Relaxed structures from a DFT study of these cases:
- the reaction N-H* + SiMe3(NMe2) → N-SiMe3* + HNMe2 (SiMe3(NMe2) = (dimethylamino)trimethylsilane) on AlN(0001), with NH2 on three in four of the top Al atoms and NH3 on the rest
- (dimethylamino)trimethylsilane adsorbed on AlN(0001), with NH2 on three in four of the top Al atoms and NH3 on the rest

They can include metastable forms and reference structures, such as a clean host or a free molecule. Learned potentials proposed many of the starting structures, and made any amorphous part.

A slab (Al48C5H51N61Si), relaxed in r2SCAN+rVV10 with the first 57 atoms held:
166
Lattice="10.7517 0 0 -5.3759 9.3113 0 0 0 32.5" pbc="T T F"
H 1.787 0.009 6
H -0.886 1.552 6
H 1.786 3.095 6
H 7.163 3.113 6
H 4.49 4.656 6
H 1.787 6.216 6
H 7.163 6.199 6
H -0.885 7.759 6
H 1.787 9.303 6
N 7.169 0.002 7.022
N 4.48 1.552 7.023
N 9.854 1.552 7.022
N 1.793 3.106 7.022
N 7.169 3.103 7.022
N -0.896 4.656 7.023
N 4.478 4.656 7.022
N -3.583 6.209 7.023
N 1.793 6.206 7.022
N -0.897 7.76 7.023
N 4.48 7.759 7.023
N -3.583 9.31 7.023
Al 3.621 0.063 7.587
Al 0.896 1.552 7.617
Al 6.199 1.552 7.587
Al 3.62 3.04 7.587
Al -1.755 3.167 7.587
Al 0.823 4.656 7.587
Al 6.272 4.656 7.617
Al -1.755 6.144 7.587
Al 3.62 6.271 7.587
Al 0.896 7.76 7.617
Al 6.199 7.759 7.587
Al 3.621 9.248 7.587
N 3.584 0 9.482
N 8.96 0 9.482
N 0.896 1.552 9.482
N 6.272 1.552 9.482
N -1.792 3.104 9.482
N 3.584 3.104 9.482
N 0.896 4.656 9.482
N 6.272 4.656 9.482
N -1.792 6.208 9.482
N 3.584 6.208 9.482
N -4.48 7.759 9.482
N 0.896 7.759 9.482
Al 1.792 0 10.07
Al 7.168 0 10.07
Al -0.896 1.552 10.07
Al 4.48 1.552 10.07
Al 1.792 3.104 10.07
Al 7.168 3.104 10.07
Al -0.896 4.656 10.07
Al 4.48 4.656 10.07
Al -3.584 6.208 10.07
Al 1.792 6.208 10.07
Al -0.896 7.759 10.07
Al 4.48 7.759 10.07
N -0.889 1.549 11.947
N 1.787 3.101 11.949
N 7.167 3.111 11.947
N 4.485 4.653 11.949
N 1.792 6.213 11.949
N 1.787 9.308 11.946
N 1.793 0.004 11.953
N 4.478 1.551 11.958
N -0.897 4.658 11.957
N 7.163 6.206 11.953
N -0.894 7.756 11.952
N 4.482 7.759 11.957
Al 8.954 0.004 12.556
Al 0.897 1.552 12.585
Al 6.279 1.555 12.555
Al 3.578 3.108 12.562
Al 8.96 3.096 12.555
Al 0.902 4.658 12.559
Al 6.272 4.657 12.585
Al -1.799 6.211 12.569
Al 3.585 6.2 12.56
Al -4.474 7.764 12.568
Al 0.894 7.76 12.582
Al -1.792 9.304 12.568
N 8.946 0.002 14.432
N 6.281 1.562 14.43
N 3.572 3.104 14.443
N 8.965 3.091 14.431
N 0.901 4.666 14.438
N 3.592 6.197 14.439
N 0.898 1.552 14.465
N 6.272 4.657 14.465
N -1.807 6.203 14.456
N -4.476 7.774 14.455
N 0.893 7.761 14.46
N -1.781 9.3 14.455
Al 4.486 1.556 14.967
Al -0.895 4.647 14.97
Al 4.473 7.762 14.97
Al 1.805 0.013 15.085
Al 7.157 0.006 15.068
Al 9.856 1.539 15.07
Al 1.782 3.117 15.084
Al 7.18 3.109 15.066
Al 4.476 4.643 15.086
Al 1.805 6.213 15.071
Al 7.149 6.212 15.089
Al -0.89 7.74 15.087
N 7.032 0.036 16.931
N 1.927 0.121 16.933
N 9.882 1.416 16.933
N 4.567 1.587 16.898
N 1.635 3.094 16.927
N 7.269 3.201 16.927
N 4.554 4.527 16.93
N -0.903 4.558 16.902
N 1.872 6.337 16.914
N 6.987 6.263 16.936
N -0.853 7.573 16.935
N 4.399 7.811 16.901
H 5.409 1.051 17.19
H 4.644 2.579 17.177
H 6.431 3.681 17.249
H -0.081 3.993 17.181
H -1.789 4.097 17.192
H 3.498 7.379 17.174
H 4.439 8.808 17.194
H 3.709 1.183 17.279
H -0.047 1.91 17.274
H 1.878 2.174 17.286
H 5.193 5.21 17.328
H -0.824 5.502 17.286
H 0.957 6.543 17.305
H 5.175 7.27 17.287
H 1.673 8.386 17.265
H 7.828 0.461 17.393
H 9.114 1.895 17.388
H 7.226 2.306 17.401
H -3.594 7.146 17.395
H -1.704 7.282 17.395
H -2.766 8.847 17.394
H 1.099 0.185 17.511
H 3.754 4.46 17.542
H 7.343 5.512 17.512
H 2.301 5.618 17.477
H -0.379 8.256 17.511
H 2.028 3.775 17.56
H 2.553 1.617 19.21
H 5.333 3.421 19.225
H 0.791 5.621 19.374
H 2.846 6.768 19.389
H 4.351 5.95 19.822
H 0.685 3.928 19.864
N 2.628 4.74 19.894
C 1.185 4.875 20.072
C 3.29 6.032 20.066
C 2.522 1.809 20.284
C 5.185 3.345 20.304
H 1.475 1.788 20.594
H 5.626 2.402 20.639
H 3.024 0.976 20.784
Si 3.375 3.401 20.753
H 5.75 4.152 20.776
H 0.908 5.201 21.088
H 3.198 6.427 21.09
C 3.211 3.632 22.608
H 2.166 3.655 22.924
H 3.681 4.56 22.942
H 3.695 2.811 23.143

A slab (Al48C5H51N61Si), relaxed in r2SCAN+rVV10 with the first 57 atoms held:
166
Lattice="10.7517 0 0 -5.3759 9.3113 0 0 0 32.5" pbc="T T F"
H 1.787 0.009 6
H -0.886 1.552 6
H 1.786 3.095 6
H 7.163 3.113 6
H 4.49 4.656 6
H 1.787 6.216 6
H 7.163 6.199 6
H -0.885 7.759 6
H 1.787 9.303 6
N 7.169 0.002 7.022
N 4.48 1.552 7.023
N 9.854 1.552 7.022
N 1.793 3.106 7.022
N 7.169 3.103 7.022
N -0.896 4.656 7.023
N 4.478 4.656 7.022
N -3.583 6.209 7.023
N 1.793 6.206 7.022
N -0.897 7.76 7.023
N 4.48 7.759 7.023
N -3.583 9.31 7.023
Al 3.621 0.063 7.587
Al 0.896 1.552 7.617
Al 6.199 1.552 7.587
Al 3.62 3.04 7.587
Al -1.755 3.167 7.587
Al 0.823 4.656 7.587
Al 6.272 4.656 7.617
Al -1.755 6.144 7.587
Al 3.62 6.271 7.587
Al 0.896 7.76 7.617
Al 6.199 7.759 7.587
Al 3.621 9.248 7.587
N 3.584 0 9.482
N 8.96 0 9.482
N 0.896 1.552 9.482
N 6.272 1.552 9.482
N -1.792 3.104 9.482
N 3.584 3.104 9.482
N 0.896 4.656 9.482
N 6.272 4.656 9.482
N -1.792 6.208 9.482
N 3.584 6.208 9.482
N -4.48 7.759 9.482
N 0.896 7.759 9.482
Al 1.792 0 10.07
Al 7.168 0 10.07
Al -0.896 1.552 10.07
Al 4.48 1.552 10.07
Al 1.792 3.104 10.07
Al 7.168 3.104 10.07
Al -0.896 4.656 10.07
Al 4.48 4.656 10.07
Al -3.584 6.208 10.07
Al 1.792 6.208 10.07
Al -0.896 7.759 10.07
Al 4.48 7.759 10.07
N 1.79 0.007 11.946
N 1.786 3.102 11.949
N 4.485 4.652 11.949
N 1.793 6.213 11.949
N 7.163 6.203 11.946
N -0.889 7.758 11.947
N -0.893 1.549 11.953
N 4.481 1.553 11.957
N 7.169 3.108 11.952
N -0.895 4.654 11.958
N 4.479 7.759 11.957
N 1.788 9.31 11.953
Al 8.953 0.003 12.568
Al 0.895 1.553 12.584
Al 6.277 1.556 12.568
Al 3.575 3.107 12.561
Al 8.96 3.097 12.568
Al 0.904 4.661 12.564
Al 6.272 4.654 12.581
Al -1.797 6.212 12.553
Al 3.585 6.199 12.562
Al -4.474 7.761 12.554
Al 0.898 7.759 12.585
Al -1.794 9.305 12.553
N 3.563 3.101 14.442
N 0.905 4.674 14.447
N -1.801 6.213 14.429
N 3.596 6.192 14.443
N -4.471 7.765 14.43
N -1.793 9.302 14.428
N 0.895 1.554 14.464
N 6.273 1.564 14.455
N -1.782 3.097 14.454
N 6.273 4.654 14.46
N 0.898 7.758 14.465
N 3.572 9.305 14.454
Al 4.47 1.548 14.968
Al -0.895 4.667 14.967
Al 4.488 7.753 14.97
Al 1.798 0.003 15.067
Al 7.153 0.004 15.092
Al 9.858 1.536 15.088
Al 1.771 3.114 15.085
Al 7.179 3.114 15.09
Al 4.483 4.632 15.072
Al 1.814 6.22 15.087
Al 7.162 6.212 15.065
Al -0.898 7.754 15.063
N 1.847 0.084 16.932
N 6.999 0.07 16.937
N 9.882 1.376 16.933
N 4.398 1.518 16.9
N 1.587 3.123 16.928
N 7.305 3.219 16.936
N 4.57 4.464 16.913
N -0.891 4.755 16.9
N 7.068 6.216 16.929
N 1.91 6.391 16.928
N -0.86 7.678 16.927
N 4.55 7.712 16.903
H 0.969 0.51 17.229
H 5.194 0.971 17.245
H 3.508 1.064 17.185
H 4.458 2.495 17.221
H -0.077 4.223 17.233
H -1.762 4.342 17.248
H 7.15 5.243 17.23
H -0.842 5.758 17.169
H 5.386 7.165 17.188
H 3.673 7.283 17.23
H -0.059 8.236 17.227
H 4.633 8.677 17.243
H 7.164 0.952 17.4
H 9.043 1.091 17.416
H 1.82 2.255 17.396
H 7.983 2.644 17.415
H 5.222 5.095 17.364
H -2.911 6.676 17.395
H 1.045 6.682 17.367
H -1.644 8.123 17.389
H -3.532 8.495 17.397
H -0.375 2.076 17.469
H 6.456 3.292 17.481
H 1.952 3.868 17.506
H 3.724 4.473 17.464
H 2.314 5.7 17.545
H 1.99 8.618 17.491
H 0.288 3.134 19.249
H 0.029 6.411 19.22
H 4.329 3.348 19.389
H 4.579 5.697 19.392
H 2.794 2.586 19.821
N 2.796 4.694 19.89
H 3.255 6.749 19.896
C 3.469 3.409 20.064
C 3.739 5.79 20.088
C 0.414 6.434 20.24
C 0.209 3.37 20.312
H 1.06 7.31 20.331
H -0.841 3.579 20.535
Si 1.265 4.851 20.74
H 0.494 2.479 20.875
H -0.44 6.598 20.904
H 3.845 3.259 21.089
H 4.161 5.812 21.106
C 1.55 4.894 22.594
H 2.104 4.017 22.939
H 2.109 5.782 22.898
H 0.598 4.909 23.13

A slab (Al48C5H51N61Si), relaxed in r2SCAN+rVV10 with the first 57 atoms held:
166
Lattice="10.7517 0 0 -5.3759 9.3113 0 0 0 32.5" pbc="T T F"
H 1.787 0.009 6
H -0.886 1.552 6
H 1.786 3.095 6
H 7.163 3.113 6
H 4.49 4.656 6
H 1.787 6.216 6
H 7.163 6.199 6
H -0.885 7.759 6
H 1.787 9.303 6
N 7.169 0.002 7.022
N 4.48 1.552 7.023
N 9.854 1.552 7.022
N 1.793 3.106 7.022
N 7.169 3.103 7.022
N -0.896 4.656 7.023
N 4.478 4.656 7.022
N -3.583 6.209 7.023
N 1.793 6.206 7.022
N -0.897 7.76 7.023
N 4.48 7.759 7.023
N -3.583 9.31 7.023
Al 3.621 0.063 7.587
Al 0.896 1.552 7.617
Al 6.199 1.552 7.587
Al 3.62 3.04 7.587
Al -1.755 3.167 7.587
Al 0.823 4.656 7.587
Al 6.272 4.656 7.617
Al -1.755 6.144 7.587
Al 3.62 6.271 7.587
Al 0.896 7.76 7.617
Al 6.199 7.759 7.587
Al 3.621 9.248 7.587
N 3.584 0 9.482
N 8.96 0 9.482
N 0.896 1.552 9.482
N 6.272 1.552 9.482
N -1.792 3.104 9.482
N 3.584 3.104 9.482
N 0.896 4.656 9.482
N 6.272 4.656 9.482
N -1.792 6.208 9.482
N 3.584 6.208 9.482
N -4.48 7.759 9.482
N 0.896 7.759 9.482
Al 1.792 0 10.07
Al 7.168 0 10.07
Al -0.896 1.552 10.07
Al 4.48 1.552 10.07
Al 1.792 3.104 10.07
Al 7.168 3.104 10.07
Al -0.896 4.656 10.07
Al 4.48 4.656 10.07
Al -3.584 6.208 10.07
Al 1.792 6.208 10.07
Al -0.896 7.759 10.07
Al 4.48 7.759 10.07
N 1.79 0.006 11.946
N 1.786 3.102 11.949
N 4.484 4.652 11.949
N 1.793 6.214 11.949
N 7.163 6.202 11.947
N -0.889 7.758 11.946
N 7.164 -0.001 11.953
N -0.893 1.549 11.952
N 4.481 1.553 11.957
N 7.169 3.108 11.953
N -0.895 4.654 11.957
N 4.478 7.759 11.958
Al 8.954 0.003 12.568
Al 0.894 1.552 12.582
Al 6.277 1.556 12.569
Al 3.576 3.108 12.561
Al 8.96 3.097 12.569
Al 0.903 4.662 12.561
Al 6.271 4.654 12.585
Al -1.796 6.212 12.553
Al 3.584 6.198 12.564
Al -4.473 7.761 12.553
Al 0.898 7.76 12.584
Al -1.793 9.305 12.555
N 3.565 3.102 14.442
N 0.904 4.675 14.441
N -1.799 6.214 14.428
N 3.595 6.19 14.446
N -4.47 7.764 14.429
N -1.792 9.301 14.431
N 0.894 1.552 14.461
N 6.273 1.565 14.455
N -1.782 3.097 14.456
N 6.269 4.654 14.465
N 0.899 7.759 14.465
N 3.573 9.306 14.455
Al 4.47 1.548 14.971
Al -0.894 4.667 14.968
Al 4.489 7.752 14.967
Al 1.798 0.002 15.066
Al 7.154 0.006 15.089
Al 9.859 1.537 15.091
Al 1.771 3.113 15.071
Al 7.179 3.115 15.093
Al 4.479 4.631 15.086
Al -3.586 6.212 15.062
Al 1.811 6.22 15.084
Al -0.896 7.753 15.069
N 1.845 0.077 16.931
N 7.003 0.066 16.933
N 9.886 1.376 16.937
N 4.402 1.518 16.904
N 1.585 3.116 16.913
N 7.312 3.214 16.938
N 4.582 4.466 16.927
N -0.877 4.742 16.901
N 7.086 6.216 16.925
N 1.909 6.375 16.928
N -0.85 7.672 16.934
N 4.559 7.699 16.899
H 0.959 0.49 17.229
H 5.196 0.968 17.246
H 3.511 1.067 17.19
H 4.465 2.495 17.228
H -0.056 4.203 17.216
H 7.171 5.243 17.225
H -0.825 5.739 17.187
H 5.402 7.155 17.17
H 3.69 7.256 17.226
H -0.044 8.224 17.229
H 1.787 2.223 17.349
H -1.745 4.324 17.251
H 4.634 8.658 17.253
H 7.175 0.936 17.414
H 9.05 1.071 17.413
H 7.996 2.634 17.401
H 5.283 5.06 17.354
H 1.041 6.625 17.388
H -2.889 6.674 17.386
H -1.63 8.124 17.398
H -3.521 8.487 17.394
H -0.382 2.074 17.487
H 6.468 3.278 17.492
H 2.044 3.82 17.473
H 2.346 5.671 17.507
H 1.986 8.6 17.473
H 3.79 4.483 17.555
H 5.58 6.074 19.209
H 2.662 7.491 19.268
H 2.61 2.473 19.38
H 0.731 3.904 19.393
H 0.882 5.621 19.779
H 4.19 3.052 19.908
N 2.68 4.519 19.877
C 1.232 4.622 20.049
C 3.117 3.141 20.083
H 5.808 4.641 20.206
C 5.408 5.658 20.203
C 2.89 7.411 20.334
H 3.6 8.202 20.588
Si 3.619 5.738 20.729
H 6.01 6.241 20.905
H 1.969 7.604 20.889
H 2.9 2.772 21.098
H 0.907 4.407 21.08
C 3.534 5.446 22.581
H 4.018 4.509 22.866
H 2.503 5.411 22.939
H 4.04 6.251 23.121

A slab (Al48C5H51N61Si), relaxed in r2SCAN+rVV10 with the first 57 atoms held:
166
Lattice="10.7517 0 0 -5.3759 9.3113 0 0 0 32.5" pbc="T T F"
H 1.787 0.009 6
H -0.886 1.552 6
H 1.786 3.095 6
H 7.163 3.113 6
H 4.49 4.656 6
H 1.787 6.216 6
H 7.163 6.199 6
H -0.885 7.759 6
H 1.787 9.303 6
N 7.169 0.002 7.022
N 4.48 1.552 7.023
N 9.854 1.552 7.022
N 1.793 3.106 7.022
N 7.169 3.103 7.022
N -0.896 4.656 7.023
N 4.478 4.656 7.022
N -3.583 6.209 7.023
N 1.793 6.206 7.022
N -0.897 7.76 7.023
N 4.48 7.759 7.023
N -3.583 9.31 7.023
Al 3.621 0.063 7.587
Al 0.896 1.552 7.617
Al 6.199 1.552 7.587
Al 3.62 3.04 7.587
Al -1.755 3.167 7.587
Al 0.823 4.656 7.587
Al 6.272 4.656 7.617
Al -1.755 6.144 7.587
Al 3.62 6.271 7.587
Al 0.896 7.76 7.617
Al 6.199 7.759 7.587
Al 3.621 9.248 7.587
N 3.584 0 9.482
N 8.96 0 9.482
N 0.896 1.552 9.482
N 6.272 1.552 9.482
N -1.792 3.104 9.482
N 3.584 3.104 9.482
N 0.896 4.656 9.482
N 6.272 4.656 9.482
N -1.792 6.208 9.482
N 3.584 6.208 9.482
N -4.48 7.759 9.482
N 0.896 7.759 9.482
Al 1.792 0 10.07
Al 7.168 0 10.07
Al -0.896 1.552 10.07
Al 4.48 1.552 10.07
Al 1.792 3.104 10.07
Al 7.168 3.104 10.07
Al -0.896 4.656 10.07
Al 4.48 4.656 10.07
Al -3.584 6.208 10.07
Al 1.792 6.208 10.07
Al -0.896 7.759 10.07
Al 4.48 7.759 10.07
N 1.791 0.007 11.947
N -0.891 1.549 11.949
N 7.168 3.11 11.949
N 7.163 6.204 11.946
N -0.889 7.757 11.947
N 1.788 9.308 11.949
N 4.479 1.554 11.957
N 1.788 3.103 11.953
N -0.894 4.656 11.957
N 4.482 4.652 11.952
N 1.793 6.212 11.953
N 4.478 7.758 11.958
Al 8.954 0.005 12.562
Al 0.896 1.553 12.585
Al 6.278 1.555 12.559
Al 3.577 3.107 12.569
Al 8.961 3.097 12.56
Al 0.902 4.66 12.568
Al 6.27 4.656 12.582
Al -1.798 6.212 12.556
Al 3.584 6.2 12.568
Al -4.473 7.763 12.555
Al 0.897 7.759 12.585
Al -1.791 9.304 12.555
N 8.948 0.001 14.442
N 6.277 1.562 14.438
N -1.785 3.094 14.438
N -1.806 6.21 14.433
N -4.471 7.769 14.43
N -1.786 9.298 14.431
N 0.896 1.553 14.465
N 3.57 3.099 14.458
N 0.899 4.669 14.455
N 6.269 4.657 14.461
N 3.594 6.197 14.456
N 0.898 7.759 14.466
Al 4.482 1.543 14.971
Al -0.904 4.658 14.97
Al 4.486 7.765 14.967
Al 1.805 0.005 15.066
Al 7.159 0.013 15.084
Al 9.852 1.54 15.086
Al 1.773 3.108 15.089
Al 7.18 3.109 15.071
Al 4.485 4.637 15.089
Al 1.804 6.22 15.085
Al 7.156 6.214 15.069
Al -0.896 7.747 15.07
N 1.896 0.097 16.926
N -0.818 1.426 16.93
N 4.479 1.454 16.903
N 1.611 3.159 16.937
N 7.246 3.232 16.914
N 4.52 4.471 16.938
N -0.981 4.704 16.902
N 7.03 6.246 16.932
N 1.925 6.324 16.933
N -0.871 7.622 16.933
N 4.567 7.8 16.898
N 1.638 9.298 16.928
H 5.303 0.89 17.18
H 3.595 0.991 17.194
H -1.882 4.27 17.172
H -0.942 5.7 17.197
H 5.411 7.264 17.19
H 4.644 8.793 17.174
H 1.061 0.581 17.25
H -0.17 2.107 17.317
H 4.556 2.396 17.289
H 6.33 3.445 17.301
H -0.205 4.163 17.289
H 7.041 5.286 17.27
H 3.711 7.396 17.281
H -0.05 8.115 17.279
H 1.87 8.37 17.275
H 1.778 4.045 17.393
H 3.668 4.17 17.39
H 2.611 5.743 17.393
H -2.925 6.669 17.395
H -1.64 8.102 17.385
H -3.526 8.513 17.401
H 9.138 1.376 17.549
H 1.975 2.411 17.514
H 7.657 2.498 17.471
H 4.981 5.159 17.519
H 1.097 6.385 17.511
H 7.431 0.651 17.564
H -0.013 0.319 19.215
H 2.567 7.784 19.192
H 6.204 2.478 19.371
H 8.265 3.615 19.379
H -0.986 2.789 19.81
H 6.092 0.786 19.862
N 8.037 1.589 19.889
C 6.596 1.731 20.07
C 8.706 2.877 20.056
C 10.593 0.194 20.289
C 2.551 7.968 20.267
H 1.508 7.948 20.59
H 5.652 8.544 20.576
Si 8.783 0.246 20.741
H 0.412 0.973 20.799
H 3.057 7.13 20.755
H 6.321 2.059 21.085
H 8.62 3.276 21.08
C 8.621 0.468 22.597
H 7.575 0.494 22.914
H 9.095 1.392 22.937
H 3.725 8.953 23.128

A slab (Al48C5H51N61Si), relaxed in r2SCAN+rVV10 with the first 57 atoms held:
166
Lattice="10.7517 0 0 -5.3759 9.3113 0 0 0 32.5" pbc="T T F"
H 1.787 0.009 6
H -0.886 1.552 6
H 1.786 3.095 6
H 7.163 3.113 6
H 4.49 4.656 6
H 1.787 6.216 6
H 7.163 6.199 6
H -0.885 7.759 6
H 1.787 9.303 6
N 7.169 0.002 7.022
N 4.48 1.552 7.023
N 9.854 1.552 7.022
N 1.793 3.106 7.022
N 7.169 3.103 7.022
N -0.896 4.656 7.023
N 4.478 4.656 7.022
N -3.583 6.209 7.023
N 1.793 6.206 7.022
N -0.897 7.76 7.023
N 4.48 7.759 7.023
N -3.583 9.31 7.023
Al 3.621 0.063 7.587
Al 0.896 1.552 7.617
Al 6.199 1.552 7.587
Al 3.62 3.04 7.587
Al -1.755 3.167 7.587
Al 0.823 4.656 7.587
Al 6.272 4.656 7.617
Al -1.755 6.144 7.587
Al 3.62 6.271 7.587
Al 0.896 7.76 7.617
Al 6.199 7.759 7.587
Al 3.621 9.248 7.587
N 3.584 0 9.482
N 8.96 0 9.482
N 0.896 1.552 9.482
N 6.272 1.552 9.482
N -1.792 3.104 9.482
N 3.584 3.104 9.482
N 0.896 4.656 9.482
N 6.272 4.656 9.482
N -1.792 6.208 9.482
N 3.584 6.208 9.482
N -4.48 7.759 9.482
N 0.896 7.759 9.482
Al 1.792 0 10.07
Al 7.168 0 10.07
Al -0.896 1.552 10.07
Al 4.48 1.552 10.07
Al 1.792 3.104 10.07
Al 7.168 3.104 10.07
Al -0.896 4.656 10.07
Al 4.48 4.656 10.07
Al -3.584 6.208 10.07
Al 1.792 6.208 10.07
Al -0.896 7.759 10.07
Al 4.48 7.759 10.07
N 1.791 0.007 11.945
N 7.162 6.203 11.946
N -0.889 7.756 11.946
N -0.893 1.549 11.951
N 4.48 1.554 11.957
N 1.786 3.103 11.951
N 7.169 3.109 11.952
N -0.894 4.655 11.958
N 4.483 4.652 11.951
N 1.794 6.213 11.951
N 4.478 7.759 11.958
N 1.788 9.31 11.951
Al 8.953 0.003 12.566
Al 0.895 1.553 12.58
Al 6.278 1.556 12.565
Al 3.576 3.107 12.566
Al 8.961 3.097 12.566
Al 0.903 4.662 12.568
Al 6.27 4.655 12.584
Al -1.798 6.211 12.554
Al 3.585 6.199 12.568
Al -4.473 7.762 12.554
Al 0.898 7.76 12.582
Al -1.792 9.304 12.552
N 6.276 1.564 14.449
N -1.782 3.096 14.45
N 3.565 3.099 14.45
N -1.805 6.211 14.429
N -4.47 7.768 14.429
N -1.789 9.298 14.425
N 0.895 1.552 14.458
N 0.902 4.676 14.454
N 6.268 4.656 14.464
N 3.598 6.194 14.454
N 0.898 7.76 14.461
N 3.57 9.308 14.451
Al 4.475 1.545 14.964
Al -0.899 4.665 14.971
Al 4.489 7.759 14.97
Al 1.801 0.005 15.062
Al 7.153 0.006 15.09
Al 9.857 1.537 15.086
Al 1.769 3.107 15.082
Al 7.18 3.113 15.085
Al 4.483 4.632 15.089
Al 1.81 6.227 15.087
Al 7.159 6.214 15.066
Al -0.896 7.749 15.062
N 1.888 0.096 16.924
N 7 0.068 16.935
N 9.901 1.391 16.93
N 4.408 1.472 16.891
N 1.581 3.192 16.921
N 7.296 3.225 16.927
N 4.527 4.452 16.934
N -0.943 4.75 16.904
N 7.037 6.237 16.929
N 1.95 6.375 16.93
N -0.848 7.636 16.923
N 4.584 7.769 16.901
H 5.197 0.899 17.217
H 3.503 1.019 17.153
H -1.846 4.366 17.21
H 7.059 5.269 17.247
H -0.867 5.754 17.176
H 5.415 7.205 17.179
H -0.032 8.157 17.243
H 4.7 8.749 17.197
H 1.071 0.604 17.257
H 4.483 2.421 17.265
H 1.758 4.11 17.307
H -0.173 4.187 17.276
H 3.712 7.385 17.273
H 7.175 0.939 17.413
H 9.071 1.146 17.448
H -0.306 2.081 17.432
H 7.952 2.651 17.435
H 6.436 3.324 17.449
H 3.675 4.202 17.418
H 2.601 5.776 17.417
H -2.928 6.664 17.405
H -1.623 8.086 17.395
H -3.552 8.509 17.39
H 5.049 5.108 17.501
H 1.128 6.51 17.504
H 1.981 8.6 17.473
H 1.966 2.512 17.564
H 3.369 0.14 19.201
H 5.278 3.175 19.225
H 0.417 2.58 19.532
H 1.609 4.628 19.529
H 1.185 1.085 20.069
N 2.417 2.786 20.126
H 3.29 4.697 20.079
C 3.77 0.202 20.215
H -0.598 9.091 20.203
C 1.114 2.156 20.264
C 5.332 2.883 20.276
C 2.321 4.228 20.262
H 6.215 2.251 20.405
Si 3.794 1.97 20.821
H 5.497 3.791 20.861
H -2.219 8.874 20.854
H 0.67 2.3 21.262
H 1.97 4.548 21.257
C 3.74 1.975 22.696
H 2.849 1.465 23.073
H 4.61 1.465 23.118
H 3.733 2.993 23.093

A slab (Al48C5H51N61Si), relaxed in r2SCAN+rVV10 with the first 57 atoms held:
166
Lattice="10.7517 0 0 -5.3759 9.3113 0 0 0 32.5" pbc="T T F"
H 1.787 0.009 6
H -0.886 1.552 6
H 1.786 3.095 6
H 7.163 3.113 6
H 4.49 4.656 6
H 1.787 6.216 6
H 7.163 6.199 6
H -0.885 7.759 6
H 1.787 9.303 6
N 7.169 0.002 7.022
N 4.48 1.552 7.023
N 9.854 1.552 7.022
N 1.793 3.106 7.022
N 7.169 3.103 7.022
N -0.896 4.656 7.023
N 4.478 4.656 7.022
N -3.583 6.209 7.023
N 1.793 6.206 7.022
N -0.897 7.76 7.023
N 4.48 7.759 7.023
N -3.583 9.31 7.023
Al 3.621 0.063 7.587
Al 0.896 1.552 7.617
Al 6.199 1.552 7.587
Al 3.62 3.04 7.587
Al -1.755 3.167 7.587
Al 0.823 4.656 7.587
Al 6.272 4.656 7.617
Al -1.755 6.144 7.587
Al 3.62 6.271 7.587
Al 0.896 7.76 7.617
Al 6.199 7.759 7.587
Al 3.621 9.248 7.587
N 3.584 0 9.482
N 8.96 0 9.482
N 0.896 1.552 9.482
N 6.272 1.552 9.482
N -1.792 3.104 9.482
N 3.584 3.104 9.482
N 0.896 4.656 9.482
N 6.272 4.656 9.482
N -1.792 6.208 9.482
N 3.584 6.208 9.482
N -4.48 7.759 9.482
N 0.896 7.759 9.482
Al 1.792 0 10.07
Al 7.168 0 10.07
Al -0.896 1.552 10.07
Al 4.48 1.552 10.07
Al 1.792 3.104 10.07
Al 7.168 3.104 10.07
Al -0.896 4.656 10.07
Al 4.48 4.656 10.07
Al -3.584 6.208 10.07
Al 1.792 6.208 10.07
Al -0.896 7.759 10.07
Al 4.48 7.759 10.07
N 1.79 0.006 11.948
N -0.89 1.552 11.948
N 7.165 3.109 11.947
N 7.164 6.205 11.949
N -0.89 7.758 11.948
N 1.789 9.306 11.948
N 4.478 1.553 11.956
N 1.789 3.102 11.953
N -0.895 4.657 11.957
N 4.482 4.654 11.953
N 1.792 6.21 11.953
N 4.48 7.758 11.957
Al 8.957 0.005 12.557
Al 0.897 1.553 12.584
Al 6.277 1.552 12.555
Al 3.579 3.107 12.569
Al 8.957 3.099 12.557
Al 0.901 4.658 12.571
Al 6.271 4.656 12.582
Al -1.796 6.212 12.56
Al 3.583 6.203 12.569
Al -4.474 7.762 12.56
Al 0.896 7.757 12.585
Al -1.793 9.304 12.559
N 8.957 0.007 14.433
N 6.278 1.552 14.431
N 8.956 3.099 14.434
N -1.801 6.212 14.44
N -4.473 7.767 14.44
N -1.791 9.3 14.437
N 0.898 1.553 14.464
N 3.576 3.1 14.455
N 0.896 4.663 14.458
N 6.27 4.657 14.461
N 3.591 6.204 14.456
N 0.898 7.754 14.465
Al 4.486 1.543 14.972
Al -0.907 4.655 14.977
Al 4.483 7.77 14.977
Al 1.799 0.008 15.075
Al 7.168 0.003 15.07
Al 9.854 1.551 15.073
Al 1.78 3.106 15.091
Al 7.169 3.103 15.072
Al 4.483 4.645 15.084
Al 1.805 6.211 15.095
Al 7.159 6.21 15.069
Al -0.892 7.751 15.074
N 7.106 0.006 16.931
N 1.876 0.084 16.937
N 4.513 1.481 16.909
N 9.881 1.499 16.935
N 1.644 3.163 16.937
N 7.195 3.158 16.933
N 4.516 4.517 16.93
N -1 4.663 16.916
N 7.06 6.242 16.932
N 1.852 6.307 16.935
N -0.873 7.664 16.939
N 4.541 7.842 16.916
H 3.653 1.002 17.227
H 5.361 0.963 17.204
H -0.072 2.061 17.235
H 6.309 3.569 17.232
H -1.884 4.195 17.194
H -0.983 5.646 17.235
H 5.392 7.339 17.221
H 1.818 8.34 17.214
H 4.576 8.842 17.196
H 1.092 0.594 17.331
H 4.555 2.44 17.267
H -0.206 4.143 17.296
H 7.036 5.305 17.321
H 3.706 7.41 17.314
H -0.065 8.145 17.322
H 7.894 0.456 17.384
H 9.093 1.954 17.381
H 7.198 2.251 17.386
H 1.78 4.069 17.365
H 3.641 4.292 17.382
H 0.989 6.448 17.444
H -2.883 6.661 17.379
H -1.653 8.149 17.37
H -3.558 8.489 17.39
H 2.05 2.451 17.53
H 4.966 5.237 17.479
H 2.515 5.853 17.548
H 4.801 3.392 19.3
H 6 6.338 19.322
H 1.928 7.567 19.405
H 0.982 5.371 19.46
N 2.95 5.84 20.036
H 3.574 7.851 19.971
H 1.92 4.002 20.066
C 1.727 5.067 20.205
C 2.671 7.267 20.151
C 4.671 3.474 20.381
C 5.835 6.305 20.403
H 3.865 2.803 20.685
H 5.744 7.332 20.762
H 5.588 3.112 20.852
Si 4.37 5.249 20.875
H 6.74 5.886 20.853
H 2.273 7.546 21.14
H 1.265 5.208 21.196
C 4.131 5.338 22.734
H 3.269 4.749 23.056
H 3.974 6.366 23.069
H 5.006 4.951 23.262
